Relaxed surfaces of SrZn2Sb2 (P-3m1)

Miller indices refer to the conventional cell with roughly a = 4.5 Å, c = 7.7 Å. A slab's termination, or an adsorbate's site, needn't be the most stable one. Unless it was free, the lattice is the bulk crystal's, which may come from another functional.

A (0001) slab (4 Sb, 2 Sr and 4 Zn atoms), relaxed in r2SCAN+rVV10:
10
Lattice="4.4858 0 0 -2.2429 3.8848 0 0 0 28.7175" pbc="T T F"
Zn 0 2.59 8.025
Sb 2.243 1.295 8.264
Sr 0 0 10.512
Sb 0 2.59 12.596
Zn 2.243 1.295 13.33
Zn 0 2.59 15.388
Sb 2.243 1.295 16.121
Sr 0 0 18.205
Sb 0 2.59 20.453
Zn 2.243 1.295 20.693

A (01-11) slab (10 Sb, 5 Sr and 10 Zn atoms), relaxed in r2SCAN+rVV10:
25
Lattice="4.4858 0 0 -2.2429 8.6098 0 0 0 31.3479" pbc="T T F"
Sb 0 6.177 8.447
Zn 2.243 4.857 8.469
Sb 2.243 2.314 8.837
Sr 2.243 8.512 8.778
Zn 0 3.418 9.882
Zn 0 6.677 11.113
Sb 2.243 7.914 11.998
Sr 2.243 1.752 12.204
Sb 0 4.207 12.429
Zn 2.243 5.442 13.241
Zn 2.243 8.434 14.641
Sb 2.243 1.065 15.461
Sr 0 3.506 15.674
Sb 2.243 5.946 15.887
Zn 0 7.187 16.707
Zn 2.243 1.569 18.107
Sb 0 2.804 18.919
Sr 2.243 5.26 19.144
Sb 0 7.707 19.35
Zn 0 0.334 20.235
Zn 0 3.593 21.465
Sb 2.243 4.697 22.511
Sr 0 7.109 22.57
Sb 0 0.834 22.901
Zn 2.243 2.154 22.879

A (01-12) slab (12 Sb, 6 Sr and 12 Zn atoms), relaxed in r2SCAN+rVV10:
30
Lattice="4.4858 0 0 0 10.9272 0 0 0 30.1973" pbc="T T F"
Sb 2.243 2.425 7.574
Sr 0 0.07 8.191
Zn 0 3.471 8.342
Sb 2.243 8.582 8.644
Zn 0 7.349 9.047
Sb 0 5.151 10.44
Zn 2.243 6.605 10.879
Sr 2.243 2.696 10.964
Zn 2.243 9.836 11.058
Sb 0 0.325 11.534
Sb 2.243 7.952 13.17
Zn 0 9.393 13.565
Sr 0 5.528 13.755
Zn 0 1.666 13.884
Sb 2.243 3.113 14.266
Sb 0 10.698 15.932
Zn 2.243 1.218 16.314
Sr 2.243 8.283 16.442
Zn 2.243 4.418 16.632
Sb 0 5.859 17.027
Sb 2.243 2.559 18.663
Zn 0 3.975 19.139
Sr 0 0.188 19.233
Zn 0 7.206 19.318
Sb 2.243 8.66 19.757
Zn 2.243 6.462 21.151
Sb 0 5.229 21.553
Zn 2.243 10.34 21.856
Sr 2.243 2.813 22.006
Sb 0 0.459 22.624

A (01-13) slab (12 Sb, 6 Sr and 12 Zn atoms), relaxed in r2SCAN+rVV10:
30
Lattice="4.4858 0 0 -2.2429 13.9593 0 0 0 28.1419" pbc="T T F"
Sb 2.243 2.245 7.577
Zn 0 3.46 8.119
Sr 0 0.092 8.613
Sb 0 11.74 9.575
Sb 0 5.614 9.662
Zn 2.243 6.755 10.212
Zn 2.243 10.617 10.217
Sr 2.243 3.23 10.796
Zn 0 13.479 11.668
Sb 0 0.985 11.854
Sb 2.243 8.716 12.021
Zn 0 10.271 12.122
Sr 0 6.394 12.977
Zn 0 2.703 13.936
Sb 2.243 4.196 14.014
Sb 0 12.02 14.128
Zn 2.243 13.514 14.206
Sr 2.243 9.822 15.165
Zn 2.243 5.945 16.02
Sb 0 7.5 16.121
Sb 0 1.273 16.288
Zn 2.243 2.738 16.474
Sr 0 12.986 17.346
Zn 0 5.6 17.924
Zn 0 9.462 17.93
Sb 2.243 10.603 18.479
Sb 2.243 4.476 18.567
Sr 0 2.165 19.529
Zn 2.243 12.756 20.023
Sb 2.243 0.012 20.565
